Relaxed crystal structures

(NO2)AsF6 (C2/m), relaxed in r2SCAN+rVV10:
{"group": "C2/m", "cell": {"a": 6.436, "b": 7.062, "c": 5.337, "beta": 98.92}, "sites": [["As", "2a", 0, 0, 0], ["N", "2d", 0, 0.5, 0.5], ["O", "4i", 0.3421, 0, 0.5614], ["F", "4i", 0.2733, 0, 0.0439], ["F", "8j", -0.005, 0.1729, 0.7668]]}
